Relaxed structures: R-3 Mo3Te4(10-11) on P2/c ScNbO4(010)

1 cell of Mo3Te4(10-11) on 2 of ScNbO4(010), with [01-1-1] along [101]; the film is strained by −0.4% and −2.6% in the plane and +0.8% along its normal. The learned potential PET-MAD placed the film on the substrate, for up to three pairs of terminations. DFT then relaxed up to 6 Å on each side of the interface, with the rest of the substrate held and the rest of the film rigid, and the same atoms of each slab alone.

The interface (12 Mo, 16 Nb, 64 O, 16 Sc and 16 Te atoms), relaxed in r2SCAN+rVV10:
124
Lattice="-4.716 5.0879 0 -4.9193 -5.0879 0 0 0 50.4" pbc="T T F"
O -6.123 -2.276 7.414
O -8.393 -0.251 7.413
O -3.575 -0.251 7.413
O -6.021 2.811 7.414
Sc -4.9 -3.807 8.066
Sc -4.798 1.281 8.066
Nb -7.26 -1.265 8.475
Nb -2.442 -1.265 8.475
O -6.14 0.254 9.049
O -1.322 0.254 9.049
O -3.557 -2.783 9.054
O -3.456 2.305 9.054
O -6.195 -2.28 10.187
O -8.314 -0.255 10.186
O -3.497 -0.255 10.186
O -6.093 2.808 10.187
Nb -7.199 1.275 10.693
Nb -2.382 1.275 10.693
Sc -4.841 -1.272 11.381
Sc -4.74 3.816 11.381
O -3.737 -3 11.823
O -5.952 0.456 11.822
O -1.135 0.456 11.822
O -3.635 2.088 11.823
O -5.998 -2.071 13.075
O -8.506 -0.473 13.075
O -3.688 -0.473 13.075
O -5.896 3.017 13.075
Sc -4.894 -3.816 13.47
Sc -4.792 1.272 13.47
Nb -7.252 -1.272 14.226
Nb -2.434 -1.272 14.226
O -3.521 -2.857 14.673
O -6.166 0.313 14.673
O -1.348 0.313 14.673
O -3.419 2.231 14.673
O -6.216 -2.231 15.864
O -8.287 -0.313 15.864
O -3.47 -0.313 15.864
O -6.115 2.857 15.864
Nb -7.201 1.272 16.311
Nb -2.383 1.272 16.311
Sc -4.843 -1.272 17.067
Sc -4.741 3.816 17.067
O -3.739 -3.017 17.462
O -5.947 0.473 17.462
O -1.13 0.473 17.462
O -3.637 2.071 17.462
O -5.998 -2.071 18.747
O -8.506 -0.473 18.747
O -3.688 -0.473 18.747
O -5.896 3.017 18.747
Sc -4.894 -3.816 19.142
Sc -4.792 1.272 19.142
Nb -7.252 -1.272 19.898
Nb -2.434 -1.272 19.898
O -3.521 -2.857 20.345
O -6.166 0.313 20.345
O -1.348 0.313 20.345
O -3.419 2.231 20.345
O -6.216 -2.231 21.537
O -8.287 -0.313 21.537
O -3.47 -0.313 21.537
O -6.115 2.857 21.537
Nb -7.201 1.272 21.984
Nb -2.383 1.272 21.984
Sc -4.843 -1.272 22.74
Sc -4.741 3.816 22.74
O -3.739 -3.017 23.135
O -5.947 0.473 23.135
O -1.13 0.473 23.135
O -3.637 2.071 23.135
O -5.99 -2.066 24.409
O -8.489 -0.459 24.427
O -3.696 -0.463 24.393
O -5.891 3.005 24.393
Sc -4.9 -3.82 24.801
Sc -4.796 1.273 24.837
Nb -2.453 -1.29 25.525
Nb -7.232 -1.269 25.563
O -3.501 -2.88 25.971
O -1.344 0.282 25.98
O -3.406 2.257 25.987
O -6.106 0.262 26.113
O -6.176 -2.262 27.202
O -3.497 -0.318 27.157
O -6.089 2.814 27.151
O -8.286 -0.298 27.251
Nb -2.343 1.22 27.665
Nb -7.25 1.32 27.728
Sc -4.732 3.742 28.218
Sc -4.929 -1.139 28.277
O -3.687 -2.757 28.705
O -1.214 0.218 28.736
O -3.614 2.101 28.693
O -6.106 0.483 29.008
Te -6.546 -2.371 30.703
Te -3.232 -0.383 31.194
Mo -5.883 0.19 31.34
Te -8.508 0.887 31.524
Te -5.241 2.763 32.092
Mo -4.884 -1.902 32.79
Mo -7.548 -1.287 32.95
Mo -4.26 0.571 33.531
Mo -6.873 1.204 33.738
Te -1.649 1.581 34.25
Te -3.281 -1.572 34.997
Mo -5.949 -0.92 35.051
Te -8.61 -0.289 35.237
Te -5.157 1.592 35.919
Te -6.3 -2.084 37.609
Te -2.788 -0.246 38.284
Mo -5.421 0.415 38.479
Te -8.043 1.115 38.565
Te -4.856 2.961 39.421
Mo -4.543 -1.745 39.771
Mo -7.197 -1.093 39.992
Mo -3.858 0.667 40.621
Mo -6.469 1.298 40.888
Te -6.201 -3.408 41.251
Te -2.978 -1.553 42.141
Mo -5.634 -0.87 42.081
Te -8.233 -0.248 42.396
Te -4.757 1.507 43.07

The strained slab of R-3 Mo3Te4(10-11) alone (12 Mo and 16 Te atoms), relaxed in r2SCAN+rVV10:
28
Lattice="-4.716 5.0879 0 -4.9193 -5.0879 0 0 0 25.6" pbc="T T F"
Te -6.476 -2.109 6.513
Te -3.095 -0.28 7.21
Te -8.338 0.983 7.449
Mo -5.71 0.305 7.476
Te -5.122 2.843 8.23
Mo -4.794 -1.852 8.715
Mo -7.427 -1.222 8.913
Mo -4.128 0.587 9.586
Mo -6.762 1.225 9.78
Te -1.533 1.608 10.148
Te -3.215 -1.6 10.992
Mo -5.866 -0.933 11.081
Te -8.5 -0.286 11.255
Te -5.046 1.572 11.949
Te -6.19 -2.104 13.639
Te -2.678 -0.267 14.314
Mo -5.311 0.394 14.509
Te -7.932 1.095 14.595
Te -4.746 2.941 15.451
Mo -4.432 -1.765 15.801
Mo -7.087 -1.114 16.022
Mo -3.747 0.647 16.651
Mo -6.358 1.277 16.918
Te -6.09 -3.429 17.281
Mo -5.524 -0.89 18.111
Te -2.867 -1.573 18.171
Te -8.123 -0.269 18.426
Te -4.646 1.486 19.1
